Relaxed structures: CrNi7

In CrNi7, one Cr atom in 4 was replaced by V or Mo. All runs used one cell of 32 atoms, in which the atoms and the lattice relaxed.

V substituting for Cr in CrNi7 (P4/mmm), 1 in 4, spin-polarized, relaxed in PBEsol (doubtful):
{"group": "I4/mmm", "cell": {"a": 6.953, "c": 13.828}, "sites": [["Cr", "2b", 0, 0, 0.5], ["Cr", "4e", 0, 0, 0.2495], ["Ni", "4c", 0, 0.5, 0], ["Ni", "4d", 0, 0.5, 0.25], ["Ni", "8f", 0.25, 0.25, 0.25], ["Ni", "8h", 0.249, 0.249, 0.5], ["Ni", "16n", 0, 0.2474, 0.3749], ["Ni", "16n", 0, 0.2483, 0.1252], ["V", "2a", 0, 0, 0]]}

Mo substituting for Cr in CrNi7 (P4/mmm), 1 in 4, spin-polarized, relaxed in PBEsol (doubtful):
{"group": "I4/mmm", "cell": {"a": 6.972, "c": 13.88}, "sites": [["Cr", "2b", 0, 0, 0.5], ["Cr", "4e", 0, 0, 0.25], ["Mo", "2a", 0, 0, 0], ["Ni", "4c", 0, 0.5, 0], ["Ni", "4d", 0, 0.5, 0.25], ["Ni", "8f", 0.25, 0.25, 0.25], ["Ni", "8h", 0.2476, 0.2476, 0.5], ["Ni", "16n", 0, 0.2467, 0.3746], ["Ni", "16n", 0, 0.2504, 0.1264]]}
